Relaxed structures from a DFT study of these cases:
- MoO2Br2 adsorbed on a full inhibitor layer of bis(dimethylamino)dimethylsilane (bound by SiMe2(NMe2)2 → SiC4H12N* + C2H6N*; 1.1 per nm²) on bare TiN(100)
- the reaction MoO2Br2 → MoO2Br* + Br* at a full inhibitor layer of bis(dimethylamino)dimethylsilane (bound by SiMe2(NMe2)2 → SiC4H12N* + C2H6N*; 1.1 per nm²) on bare TiN(100)
- MoO2Br2 adsorbed on a full inhibitor layer of bis(dimethylamino)dimethylsilane (bound by SiMe2(NMe2)2 → SiC4H12N* + C2H6N*; 1.1 per nm²), less one molecule per cell, on bare TiN(100)
- the reaction MoO2Br2 → MoO2Br* + Br* at a full inhibitor layer of bis(dimethylamino)dimethylsilane (bound by SiMe2(NMe2)2 → SiC4H12N* + C2H6N*; 1.1 per nm²), less one molecule per cell, on bare TiN(100)

They can include metastable forms and reference structures, such as a clean host or a free molecule. Learned potentials proposed many of the starting structures, and made any amorphous part.

A slab (Br2C12H36MoN84O2Si2Ti80), relaxed in r2SCAN+rVV10 with the first 80 atoms held:
219
Lattice="13.3585 0 0 0 13.3585 0 0 0 25" pbc="T T F"
N 0 0 6
N 6.679 0 6
Ti 4.676 0.668 6
Ti 11.355 0.668 6
N 2.672 1.336 6
N 9.351 1.336 6
Ti 0.668 2.004 6
Ti 7.347 2.004 6
N 5.343 2.672 6
N 12.023 2.672 6
Ti 3.34 3.34 6
Ti 10.019 3.34 6
N 1.336 4.008 6
N 8.015 4.008 6
Ti 6.011 4.676 6
Ti 12.691 4.676 6
N 4.008 5.343 6
N 10.687 5.343 6
Ti 2.004 6.011 6
Ti 8.683 6.011 6
N 0 6.679 6
N 6.679 6.679 6
Ti 4.676 7.347 6
Ti 11.355 7.347 6
N 2.672 8.015 6
N 9.351 8.015 6
Ti 0.668 8.683 6
Ti 7.347 8.683 6
N 5.343 9.351 6
N 12.023 9.351 6
Ti 3.34 10.019 6
Ti 10.019 10.019 6
N 1.336 10.687 6
N 8.015 10.687 6
Ti 6.011 11.355 6
Ti 12.691 11.355 6
N 4.008 12.023 6
N 10.687 12.023 6
Ti 2.004 12.691 6
Ti 8.683 12.691 6
Ti 0 0 8.112
Ti 6.679 0 8.112
N 4.676 0.668 8.112
N 11.355 0.668 8.112
Ti 2.672 1.336 8.112
Ti 9.351 1.336 8.112
N 0.668 2.004 8.112
N 7.347 2.004 8.112
Ti 5.343 2.672 8.112
Ti 12.023 2.672 8.112
N 3.34 3.34 8.112
N 10.019 3.34 8.112
Ti 1.336 4.008 8.112
Ti 8.015 4.008 8.112
N 6.011 4.676 8.112
N 12.691 4.676 8.112
Ti 4.008 5.343 8.112
Ti 10.687 5.343 8.112
N 2.004 6.011 8.112
N 8.683 6.011 8.112
Ti 0 6.679 8.112
Ti 6.679 6.679 8.112
N 4.676 7.347 8.112
N 11.355 7.347 8.112
Ti 2.672 8.015 8.112
Ti 9.351 8.015 8.112
N 0.668 8.683 8.112
N 7.347 8.683 8.112
Ti 5.343 9.351 8.112
Ti 12.023 9.351 8.112
N 3.34 10.019 8.112
N 10.019 10.019 8.112
Ti 1.336 10.687 8.112
Ti 8.015 10.687 8.112
N 6.011 11.355 8.112
N 12.691 11.355 8.112
Ti 4.008 12.023 8.112
Ti 10.687 12.023 8.112
N 2.004 12.691 8.112
N 8.683 12.691 8.112
N 0.002 -0.001 10.249
Ti 4.695 0.668 10.25
Ti 11.395 0.656 10.206
N 2.68 1.334 10.245
N 9.365 1.337 10.232
Ti 0.669 1.987 10.227
Ti 7.336 1.988 10.222
N 5.337 2.671 10.23
N 12.028 2.672 10.237
Ti 3.326 3.352 10.215
Ti 10.031 3.357 10.223
N 8.008 4.01 10.225
Ti 5.978 4.675 10.208
Ti 12.697 4.682 10.246
N 4.011 5.345 10.239
N 10.694 5.341 10.237
Ti 8.712 6.021 10.219
N 0.012 6.672 10.249
N 6.675 6.681 10.231
Ti 11.351 7.33 10.248
Ti 4.649 7.366 10.21
N 9.336 8.021 10.228
Ti 0.683 8.666 10.21
Ti 7.302 8.701 10.212
N 12.026 9.353 10.238
Ti 3.375 9.993 10.215
Ti 10.015 10.009 10.218
N 1.345 10.681 10.237
N 8.012 10.688 10.231
Ti 6.006 11.352 10.231
Ti 12.699 11.377 10.206
N 10.681 12.025 10.234
Ti 1.974 12.699 10.214
Ti 8.659 12.7 10.223
N 6.675 13.353 10.239
N 1.335 4.007 10.277
Ti 2.034 6.008 10.285
N 2.665 8.021 10.254
N 5.339 9.355 10.251
N 4 12.02 10.252
Ti 2.581 1.339 12.227
Ti 9.365 1.362 12.215
Ti 12.048 2.654 12.226
Ti 5.386 2.765 12.238
Ti 8.022 4.006 12.199
Ti 0.028 6.667 12.237
Ti 6.672 6.654 12.206
Ti 9.276 8.063 12.219
Ti 12.029 9.432 12.213
Ti 1.32 10.691 12.217
Ti 8.012 10.688 12.219
Ti 3.987 11.95 12.228
Ti 10.664 12.032 12.218
N 11.349 0.667 12.348
N 0.657 1.979 12.32
N 3.35 3.309 12.312
N 6.049 4.678 12.321
Ti 10.613 5.238 12.316
N 8.666 6.023 12.337
N 4.693 7.354 12.256
N 0.635 8.701 12.322
N 12.679 11.337 12.346
N 6.007 11.362 12.34
Ti 6.801 13.341 12.313
N 7.354 2.014 12.354
N 10.017 3.317 12.392
Ti 1.362 4.012 12.441
N 12.681 4.673 12.37
N 1.975 6.038 12.352
N 7.347 8.686 12.357
N 3.336 10.03 12.375
N 10.015 10.026 12.375
N 2.013 12.682 12.35
N 8.707 12.691 12.388
Ti 3.98 5.351 12.452
Ti 2.665 8.053 12.525
Ti 5.364 9.329 12.613
Ti 13.347 13.322 12.558
N 4.667 0.668 12.674
N 11.335 7.367 12.702
Si 5.008 0.814 14.386
O 4.211 5.424 14.365
Si 11.157 7.121 14.423
O 2.459 7.853 14.373
H 5.663 3.353 14.483
Mo 2.471 5.964 14.481
N 5.332 9.139 14.546
N 13.337 13.226 14.514
N 6.648 0.112 14.622
N 10.464 5.48 14.645
H 6.861 7.691 14.583
H 9.002 8.488 14.718
H 1.161 11.497 14.707
H 12.39 1.706 14.836
H 7.644 1.972 14.812
H 8.455 6.156 14.808
H 6.042 11.443 14.81
H 12.274 4.408 14.878
H 3.618 10.284 14.939
H 8.666 0.536 15.023
C 5.079 2.579 15
H 8.678 4.408 14.961
H 4.071 2.983 15.099
Br 1.369 3.683 15.067
H 0.03 6.29 15.056
H 0.026 8.063 15.107
H 7.753 11.747 15.098
C 7.678 0.969 15.228
H 10.801 3.486 15.192
C 9.11 5.389 15.207
C 6.09 8.114 15.237
C 9.982 8.362 15.196
H 10.449 9.35 15.212
C 0.359 12.036 15.23
H 3.601 12.251 15.188
H 2.754 0.433 15.27
C 12.543 0.746 15.335
C 11.285 4.461 15.317
C 12.787 7.173 15.318
C 6.741 12.145 15.252
H 12.877 11.33 15.356
C 3.727 13.31 15.418
C 4.362 9.693 15.474
H 11.545 0.325 15.559
H 5.438 7.302 15.584
H 5.51 2.545 16.007
H 3.822 8.897 15.997
H 6.613 8.525 16.117
H 9.778 8.063 16.229
H 4.847 10.327 16.233
H 0.745 12.269 16.233
H 7.559 1.025 16.317
H 13.034 0.958 16.296
H 9.133 5.468 16.301
H 6.569 12.207 16.334
H 11.384 4.658 16.391
H 12.663 7.102 16.403
H 3.976 0.026 16.482
Br 2.717 6.276 17.027

A slab (Br2C12H36MoN84O2Si2Ti80), relaxed in r2SCAN+rVV10 with the first 80 atoms held:
219
Lattice="13.3585 0 0 0 13.3585 0 0 0 25" pbc="T T F"
N 0 0 6
N 6.679 0 6
Ti 4.676 0.668 6
Ti 11.355 0.668 6
N 2.672 1.336 6
N 9.351 1.336 6
Ti 0.668 2.004 6
Ti 7.347 2.004 6
N 5.343 2.672 6
N 12.023 2.672 6
Ti 3.34 3.34 6
Ti 10.019 3.34 6
N 1.336 4.008 6
N 8.015 4.008 6
Ti 6.011 4.676 6
Ti 12.691 4.676 6
N 4.008 5.343 6
N 10.687 5.343 6
Ti 2.004 6.011 6
Ti 8.683 6.011 6
N 0 6.679 6
N 6.679 6.679 6
Ti 4.676 7.347 6
Ti 11.355 7.347 6
N 2.672 8.015 6
N 9.351 8.015 6
Ti 0.668 8.683 6
Ti 7.347 8.683 6
N 5.343 9.351 6
N 12.023 9.351 6
Ti 3.34 10.019 6
Ti 10.019 10.019 6
N 1.336 10.687 6
N 8.015 10.687 6
Ti 6.011 11.355 6
Ti 12.691 11.355 6
N 4.008 12.023 6
N 10.687 12.023 6
Ti 2.004 12.691 6
Ti 8.683 12.691 6
Ti 0 0 8.112
Ti 6.679 0 8.112
N 4.676 0.668 8.112
N 11.355 0.668 8.112
Ti 2.672 1.336 8.112
Ti 9.351 1.336 8.112
N 0.668 2.004 8.112
N 7.347 2.004 8.112
Ti 5.343 2.672 8.112
Ti 12.023 2.672 8.112
N 3.34 3.34 8.112
N 10.019 3.34 8.112
Ti 1.336 4.008 8.112
Ti 8.015 4.008 8.112
N 6.011 4.676 8.112
N 12.691 4.676 8.112
Ti 4.008 5.343 8.112
Ti 10.687 5.343 8.112
N 2.004 6.011 8.112
N 8.683 6.011 8.112
Ti 0 6.679 8.112
Ti 6.679 6.679 8.112
N 4.676 7.347 8.112
N 11.355 7.347 8.112
Ti 2.672 8.015 8.112
Ti 9.351 8.015 8.112
N 0.668 8.683 8.112
N 7.347 8.683 8.112
Ti 5.343 9.351 8.112
Ti 12.023 9.351 8.112
N 3.34 10.019 8.112
N 10.019 10.019 8.112
Ti 1.336 10.687 8.112
Ti 8.015 10.687 8.112
N 6.011 11.355 8.112
N 12.691 11.355 8.112
Ti 4.008 12.023 8.112
Ti 10.687 12.023 8.112
N 2.004 12.691 8.112
N 8.683 12.691 8.112
N 0.001 0 10.248
Ti 11.395 0.656 10.203
N 2.68 1.334 10.244
N 9.366 1.339 10.232
Ti 0.667 1.987 10.222
Ti 7.337 1.987 10.221
N 5.337 2.671 10.23
N 12.026 2.674 10.236
Ti 3.322 3.348 10.209
Ti 10.03 3.36 10.226
N 8.012 4.011 10.229
Ti 5.986 4.671 10.211
Ti 12.702 4.682 10.24
N 4.016 5.341 10.232
N 10.697 5.342 10.246
Ti 8.714 6.027 10.23
N 6.673 6.68 10.231
Ti 4.647 7.368 10.208
N 9.334 8.022 10.22
Ti 0.687 8.664 10.209
Ti 7.305 8.698 10.215
N 12.027 9.354 10.238
Ti 3.372 9.997 10.211
Ti 10.011 10.004 10.22
N 1.345 10.683 10.235
N 8.012 10.689 10.229
Ti 6.005 11.351 10.231
Ti 12.7 11.379 10.202
N 10.68 12.024 10.234
Ti 1.972 12.702 10.216
Ti 8.658 12.702 10.224
N 6.675 13.353 10.238
Ti 4.696 0.668 10.252
N 1.336 4.009 10.278
Ti 2.031 6.005 10.277
N 0.009 6.673 10.26
Ti 11.343 7.334 10.265
N 2.667 8.019 10.259
N 5.338 9.355 10.252
N 4 12.022 10.251
Ti 2.577 1.345 12.228
Ti 9.365 1.363 12.216
Ti 12.05 2.655 12.223
Ti 5.39 2.763 12.236
Ti 8.028 4.01 12.204
Ti 6.663 6.651 12.207
Ti 9.264 8.061 12.229
Ti 12.041 9.438 12.209
Ti 1.32 10.697 12.214
Ti 8.008 10.693 12.216
Ti 3.986 11.952 12.229
Ti 10.663 12.033 12.217
N 11.35 0.668 12.345
N 0.652 1.974 12.302
N 3.35 3.306 12.299
N 6.042 4.68 12.328
Ti 10.637 5.242 12.33
N 2.003 6.031 12.332
Ti 0.046 6.657 12.256
N 4.685 7.346 12.262
N 0.639 8.704 12.318
N 7.333 8.687 12.349
N 12.681 11.342 12.346
N 6.005 11.36 12.345
Ti 6.799 13.34 12.313
N 7.355 2.015 12.355
N 10.022 3.32 12.402
N 12.686 4.665 12.36
Ti 3.974 5.331 12.409
N 8.669 6.02 12.358
N 3.33 10.033 12.374
N 10.016 10.031 12.37
N 2.011 12.687 12.355
N 8.708 12.692 12.388
Ti 1.354 4.017 12.488
Ti 2.666 8.079 12.538
Ti 5.361 9.329 12.6
Ti 13.342 13.322 12.565
N 4.668 0.67 12.681
N 11.346 7.38 12.654
O 4.053 5.386 14.345
O 2.405 7.797 14.348
Si 5.019 0.83 14.388
Si 11.012 7.286 14.367
H 8.574 8.304 14.429
H 5.725 3.357 14.467
Mo 2.312 5.884 14.469
N 5.281 9.109 14.536
N 13.314 13.232 14.519
N 6.65 0.105 14.622
H 6.64 7.49 14.561
N 10.617 5.567 14.664
H 1.173 11.524 14.704
H 12.216 1.631 14.823
H 7.68 1.947 14.806
H 8.515 5.785 14.82
H 6.007 11.45 14.813
H 3.663 10.386 14.911
H 8.675 0.493 15.025
C 5.128 2.598 14.991
Br 1.429 3.478 15.042
H 12.649 5.07 14.952
C 9.535 8.301 14.957
H 4.128 3.019 15.1
H 9.14 4.155 15.135
H 0.058 7.569 15.136
H 9.843 9.343 15.066
H 7.723 11.719 15.096
C 7.695 0.945 15.226
H 11.522 3.745 15.219
C 5.915 7.997 15.212
C 0.384 12.064 15.244
H 3.585 12.306 15.236
H 2.771 0.507 15.303
C 12.478 0.708 15.345
C 9.327 5.226 15.279
H 12.453 9.013 15.305
C 6.72 12.138 15.253
C 3.735 0.006 15.448
C 11.674 4.82 15.36
C 12.418 7.92 15.4
H 12.914 11.354 15.418
H 5.177 7.253 15.534
C 4.329 9.712 15.451
H 11.532 0.205 15.621
H 3.697 8.949 15.919
H 5.571 2.549 15.992
H 9.296 7.913 15.953
H 6.476 8.329 16.1
H 0.802 12.323 16.228
H 7.576 1.009 16.315
H 12.983 0.994 16.278
H 4.833 10.275 16.251
H 6.552 12.204 16.336
H 11.68 5.031 16.436
H 9.334 5.42 16.359
H 3.999 0.095 16.506
H 12.271 7.692 16.46
Br 2.044 6.289 16.976

A slab (Br2C12H36MoN84O2Si2Ti80), relaxed in r2SCAN+rVV10 with the first 80 atoms held:
219
Lattice="13.3585 0 0 0 13.3585 0 0 0 25" pbc="T T F"
N 0 0 6
N 6.679 0 6
Ti 4.676 0.668 6
Ti 11.355 0.668 6
N 2.672 1.336 6
N 9.351 1.336 6
Ti 0.668 2.004 6
Ti 7.347 2.004 6
N 5.343 2.672 6
N 12.023 2.672 6
Ti 3.34 3.34 6
Ti 10.019 3.34 6
N 1.336 4.008 6
N 8.015 4.008 6
Ti 6.011 4.676 6
Ti 12.691 4.676 6
N 4.008 5.343 6
N 10.687 5.343 6
Ti 2.004 6.011 6
Ti 8.683 6.011 6
N 0 6.679 6
N 6.679 6.679 6
Ti 4.676 7.347 6
Ti 11.355 7.347 6
N 2.672 8.015 6
N 9.351 8.015 6
Ti 0.668 8.683 6
Ti 7.347 8.683 6
N 5.343 9.351 6
N 12.023 9.351 6
Ti 3.34 10.019 6
Ti 10.019 10.019 6
N 1.336 10.687 6
N 8.015 10.687 6
Ti 6.011 11.355 6
Ti 12.691 11.355 6
N 4.008 12.023 6
N 10.687 12.023 6
Ti 2.004 12.691 6
Ti 8.683 12.691 6
Ti 0 0 8.112
Ti 6.679 0 8.112
N 4.676 0.668 8.112
N 11.355 0.668 8.112
Ti 2.672 1.336 8.112
Ti 9.351 1.336 8.112
N 0.668 2.004 8.112
N 7.347 2.004 8.112
Ti 5.343 2.672 8.112
Ti 12.023 2.672 8.112
N 3.34 3.34 8.112
N 10.019 3.34 8.112
Ti 1.336 4.008 8.112
Ti 8.015 4.008 8.112
N 6.011 4.676 8.112
N 12.691 4.676 8.112
Ti 4.008 5.343 8.112
Ti 10.687 5.343 8.112
N 2.004 6.011 8.112
N 8.683 6.011 8.112
Ti 0 6.679 8.112
Ti 6.679 6.679 8.112
N 4.676 7.347 8.112
N 11.355 7.347 8.112
Ti 2.672 8.015 8.112
Ti 9.351 8.015 8.112
N 0.668 8.683 8.112
N 7.347 8.683 8.112
Ti 5.343 9.351 8.112
Ti 12.023 9.351 8.112
N 3.34 10.019 8.112
N 10.019 10.019 8.112
Ti 1.336 10.687 8.112
Ti 8.015 10.687 8.112
N 6.011 11.355 8.112
N 12.691 11.355 8.112
Ti 4.008 12.023 8.112
Ti 10.687 12.023 8.112
N 2.004 12.691 8.112
N 8.683 12.691 8.112
N 0.001 0.001 10.246
Ti 11.39 0.654 10.204
N 2.679 1.339 10.247
N 9.362 1.338 10.232
Ti 0.663 1.986 10.214
Ti 7.331 1.989 10.222
N 5.339 2.681 10.225
N 12.026 2.671 10.232
Ti 3.334 3.362 10.216
Ti 10.035 3.353 10.223
N 8.011 4.007 10.227
Ti 5.989 4.701 10.191
Ti 12.702 4.682 10.233
N 3.996 5.345 10.241
N 10.687 5.34 10.241
Ti 2.012 5.994 10.209
Ti 8.684 6.028 10.221
N 0.005 6.674 10.235
N 6.688 6.68 10.236
Ti 11.353 7.324 10.237
N 2.675 8.014 10.243
N 9.343 8.019 10.236
Ti 0.651 8.675 10.222
Ti 7.309 8.676 10.217
N 12.018 9.355 10.235
Ti 3.376 10.018 10.23
Ti 10.02 10.008 10.222
N 1.341 10.683 10.233
N 8.014 10.682 10.241
Ti 6.011 11.354 10.245
Ti 12.699 11.381 10.201
N 10.68 12.023 10.235
Ti 1.975 12.701 10.215
Ti 8.662 12.705 10.224
N 6.677 13.356 10.242
Ti 4.691 0.662 10.252
N 1.332 4 10.265
Ti 4.697 7.338 10.304
N 5.341 9.356 10.271
N 4.003 12.027 10.252
Ti 2.573 1.36 12.233
Ti 9.365 1.361 12.216
Ti 12.051 2.654 12.223
Ti 5.367 2.771 12.222
Ti 8.032 4.003 12.198
Ti 0.064 6.649 12.237
Ti 2.616 8.065 12.221
Ti 9.286 8.054 12.226
Ti 12.046 9.423 12.216
Ti 1.322 10.696 12.216
Ti 8.02 10.697 12.225
Ti 3.981 11.953 12.24
Ti 10.663 12.031 12.22
N 11.35 0.665 12.348
N 0.65 1.977 12.301
N 7.352 2.021 12.339
N 3.348 3.333 12.297
N 6.022 4.656 12.275
Ti 10.646 5.227 12.324
N 1.975 6.024 12.319
N 8.724 6 12.302
N 12.678 11.339 12.337
N 2.011 12.687 12.346
Ti 6.792 13.349 12.321
N 10.021 3.315 12.39
Ti 1.339 3.997 12.403
N 12.69 4.671 12.352
Ti 6.679 6.651 12.439
N 4.638 7.357 12.359
N 0.652 8.694 12.386
N 7.366 8.7 12.362
N 3.325 10.03 12.371
N 10.021 10.024 12.377
N 6.009 11.365 12.376
N 8.704 12.696 12.396
Ti 3.958 5.357 12.473
Ti 5.365 9.335 12.494
Ti 13.346 13.324 12.558
N 4.656 0.694 12.659
N 11.351 7.361 12.676
O 3.877 5.571 14.349
Si 4.981 0.952 14.363
H 5.746 3.467 14.434
O 6.823 6.473 14.367
Mo 5.07 6.995 14.433
Si 11.318 7.069 14.403
N 13.349 13.183 14.504
N 6.611 0.244 14.62
N 10.669 5.419 14.63
H 0.437 6.483 14.723
N 5.14 9.102 14.714
H 1.203 11.474 14.655
H 7.669 2.07 14.793
H 5.873 11.653 14.83
H 12.42 1.66 14.872
C 5.094 2.731 14.925
Br 1.49 3.576 14.949
H 12.55 4.45 14.857
H 8.634 6.02 14.894
H 9.15 8.258 14.884
H 3.045 9.321 14.893
H 7.217 9.507 14.905
H 4.105 3.186 15.002
H 8.941 4.291 15.024
H 8.634 0.601 15.059
H 11.121 3.427 15.082
H 0.06 8.163 15.14
H 3.402 12.5 15.094
C 7.659 1.075 15.23
C 13.029 7.142 15.157
H 10.546 9.296 15.196
H 7.595 11.829 15.161
C 0.399 11.993 15.198
H 2.758 0.758 15.346
C 11.545 4.423 15.258
C 9.344 5.288 15.254
C 10.177 8.269 15.27
H 12.93 11.271 15.329
C 6.615 12.303 15.284
C 3.671 0.151 15.412
C 12.568 0.692 15.351
C 3.957 9.574 15.444
C 6.358 9.31 15.548
H 11.573 0.266 15.583
H 3.976 10.663 15.56
H 5.499 2.67 15.943
H 12.965 6.821 16.202
H 6.583 8.443 16.171
H 6.208 10.148 16.227
H 0.799 12.221 16.197
H 13.077 0.89 16.304
H 7.516 1.164 16.314
H 11.597 4.569 16.345
H 9.42 5.361 16.345
H 10.1 8.005 16.329
H 3.902 9.118 16.438
H 6.417 12.396 16.36
H 3.963 0.111 16.465
Br 5 6.567 16.991

A slab (Br2C6H18MoN82O2SiTi80), relaxed in r2SCAN+rVV10 with the first 80 atoms held:
192
Lattice="13.3585 0 0 0 13.3585 0 0 0 22.5" pbc="T T F"
N 0 0 6
N 6.679 0 6
Ti 4.676 0.668 6
Ti 11.355 0.668 6
N 2.672 1.336 6
N 9.351 1.336 6
Ti 0.668 2.004 6
Ti 7.347 2.004 6
N 5.343 2.672 6
N 12.023 2.672 6
Ti 3.34 3.34 6
Ti 10.019 3.34 6
N 1.336 4.008 6
N 8.015 4.008 6
Ti 6.011 4.676 6
Ti 12.691 4.676 6
N 4.008 5.343 6
N 10.687 5.343 6
Ti 2.004 6.011 6
Ti 8.683 6.011 6
N 0 6.679 6
N 6.679 6.679 6
Ti 4.676 7.347 6
Ti 11.355 7.347 6
N 2.672 8.015 6
N 9.351 8.015 6
Ti 0.668 8.683 6
Ti 7.347 8.683 6
N 5.343 9.351 6
N 12.023 9.351 6
Ti 3.34 10.019 6
Ti 10.019 10.019 6
N 1.336 10.687 6
N 8.015 10.687 6
Ti 6.011 11.355 6
Ti 12.691 11.355 6
N 4.008 12.023 6
N 10.687 12.023 6
Ti 2.004 12.691 6
Ti 8.683 12.691 6
Ti 0 0 8.112
Ti 6.679 0 8.112
N 4.676 0.668 8.112
N 11.355 0.668 8.112
Ti 2.672 1.336 8.112
Ti 9.351 1.336 8.112
N 0.668 2.004 8.112
N 7.347 2.004 8.112
Ti 5.343 2.672 8.112
Ti 12.023 2.672 8.112
N 3.34 3.34 8.112
N 10.019 3.34 8.112
Ti 1.336 4.008 8.112
Ti 8.015 4.008 8.112
N 6.011 4.676 8.112
N 12.691 4.676 8.112
Ti 4.008 5.343 8.112
Ti 10.687 5.343 8.112
N 2.004 6.011 8.112
N 8.683 6.011 8.112
Ti 0 6.679 8.112
Ti 6.679 6.679 8.112
N 4.676 7.347 8.112
N 11.355 7.347 8.112
Ti 2.672 8.015 8.112
Ti 9.351 8.015 8.112
N 0.668 8.683 8.112
N 7.347 8.683 8.112
Ti 5.343 9.351 8.112
Ti 12.023 9.351 8.112
N 3.34 10.019 8.112
N 10.019 10.019 8.112
Ti 1.336 10.687 8.112
Ti 8.015 10.687 8.112
N 6.011 11.355 8.112
N 12.691 11.355 8.112
Ti 4.008 12.023 8.112
Ti 10.687 12.023 8.112
N 2.004 12.691 8.112
N 8.683 12.691 8.112
Ti 11.371 0.634 10.228
N 2.672 1.328 10.239
N 9.357 1.337 10.236
Ti 0.666 1.999 10.209
Ti 7.332 1.997 10.229
N 5.34 2.67 10.234
N 12.018 2.667 10.235
Ti 3.344 3.339 10.219
Ti 10.018 3.338 10.213
N 1.332 4.011 10.232
N 8.014 4.008 10.233
Ti 6.004 4.674 10.225
Ti 12.683 4.677 10.212
N 4.007 5.355 10.234
N 10.687 5.351 10.238
Ti 2.006 6.018 10.218
Ti 8.685 6.012 10.215
N 0.005 6.688 10.239
N 6.683 6.681 10.234
Ti 4.694 7.372 10.203
Ti 11.366 7.364 10.215
N 2.665 8.019 10.238
N 9.345 8.023 10.242
Ti 0.646 8.724 10.203
Ti 7.314 8.699 10.217
Ti 3.363 10.017 10.235
Ti 10.056 10.029 10.217
N 8.022 10.684 10.239
Ti 6.001 11.346 10.235
N 4.002 12.025 10.24
Ti 1.976 12.668 10.22
Ti 8.664 12.698 10.223
N 6.676 13.353 10.241
Ti 4.689 0.662 10.254
N 12.021 9.349 10.254
N 5.343 9.354 10.254
N 1.345 10.684 10.255
N 10.685 12.022 10.269
N -0.001 13.352 10.271
Ti 12.697 11.342 10.351
Ti 2.592 1.385 12.218
Ti 9.363 1.371 12.225
Ti 12.028 2.682 12.226
Ti 5.357 2.766 12.232
Ti 1.334 4.032 12.218
Ti 8.028 4.016 12.222
Ti 3.986 5.348 12.222
Ti 10.679 5.335 12.227
Ti 0.002 6.669 12.224
Ti 6.68 6.665 12.225
Ti 2.683 8.015 12.224
Ti 9.352 8.006 12.221
Ti 7.996 10.669 12.222
Ti 3.989 11.93 12.241
Ti 6.787 -0.001 12.316
N 11.343 0.693 12.345
N 0.667 2.038 12.33
N 4.668 7.323 12.321
N 11.346 7.323 12.342
N 0.682 8.646 12.289
N 3.369 10.001 12.336
N 9.998 10.001 12.323
N 6.013 11.355 12.346
N 12.654 11.378 12.348
N 2.02 12.706 12.314
Ti 0.011 0.031 12.399
N 7.348 2.024 12.363
N 3.331 3.35 12.38
N 10.021 3.347 12.385
N 6.01 4.686 12.399
N 12.688 4.683 12.38
N 2.002 6.019 12.383
N 8.688 6.014 12.386
N 7.354 8.675 12.356
Ti 10.609 12.046 12.383
N 8.677 12.698 12.351
Ti 12.017 9.326 12.524
Ti 1.333 10.684 12.504
N 4.655 0.688 12.637
Ti 5.367 9.316 12.576
Si 4.856 0.511 14.367
O 12.131 9.358 14.425
O 1.341 10.606 14.44
Mo 12.906 11.055 14.354
N 5.306 9.123 14.526
N 6.572 0.078 14.624
H 3.925 11.494 14.622
H 3.201 9.087 14.69
H 7.27 2.068 14.861
H 5.008 2.991 14.9
H 7.377 9.175 14.917
H 6.163 11.364 14.854
Br 0.198 0.224 15.046
H 8.488 0.803 15.117
H 7.858 11.84 15.1
Br 10.483 11.99 15.058
C 3.818 12.493 15.071
H 2.755 12.737 15.063
H 3.411 2.327 15.22
H 4.023 7.574 15.192
C 4.092 8.678 15.176
C 7.439 1.076 15.273
C 4.48 2.104 15.272
C 6.451 8.793 15.346
C 6.817 12.129 15.264
H 6.568 7.698 15.464
H 4.121 12.345 16.113
H 4.052 9.013 16.223
H 4.748 1.997 16.328
H 6.66 12.19 16.348
H 7.262 1.1 16.356
H 6.348 9.206 16.36
